Relaxed point defects in Y4NiGa3 (Pmm2)

Each is one defect in a periodic cell, named by the atoms that it adds and removes. Nearby atoms may have rearranged, and its site needn't be the most stable one. Unless it was free, the lattice is the bulk crystal's, which may come from another functional.

One Y vacancy (Ga18Ni6Y23, net moment 1.9 μB), relaxed in r2SCAN:
47
Lattice="-4.1491 8.3363 0 0 -4.1681 -10.6282 -8.2982 -4.1681 10.6282" pbc="T T T"
Ga -1.997 -4.175 -8.205
Ga -2.042 -0.065 -8.145
Y -4.035 2.094 -7.463
Y -6.219 0.027 -5.017
Y -2.066 0.001 -5.015
Y -6.235 4.158 -5.026
Ga -4.146 -2.075 -4.45
Ga -8.338 2.091 -4.372
Ga -4.14 2.113 -4.344
Ga -4.106 6.253 -4.126
Ni -4.155 -4.144 -2.923
Ni -4.143 0.004 -2.946
Ni -8.158 0.07 -2.945
Ni -4.199 4.143 -2.925
Y -6.235 -6.072 -2.168
Y -6.073 -2.064 -2.155
Y -2.215 -2.098 -2.157
Y -2.04 2.048 -2.175
Y -6.24 2.106 -2.159
Y -12.277 -0.123 -0.086
Y -8.461 -4.026 -0.033
Y -8.42 -0.015 -0.043
Y -4.02 4.201 -0.016
Y -4.142 0.011 0.066
Y -8.301 4.2 0.099
Ga -6.338 -2.044 0.874
Ga -10.433 2.121 0.853
Ga -6.233 2.093 0.87
Ga -1.991 2.062 0.855
Ga -6.106 6.248 0.868
Ga -6.277 -4.136 2.445
Ga -10.365 0.073 2.44
Ga -6.282 0.023 2.461
Ga -6.188 4.177 2.468
Y -4.15 -2.08 3.145
Y -8.397 -2.059 3.169
Y -4.132 2.048 3.169
Y -8.329 2.155 3.218
Y -8.271 -6.245 3.256
Y -6.224 0.034 5.581
Y -10.365 0.063 5.633
Y -10.384 4.13 5.753
Ga -8.273 -2.052 6.274
Ga -8.343 2.109 6.497
Ni -8.421 -4.103 7.667
Ni -8.289 -0.003 7.687
Ga -10.407 1.627 8.434
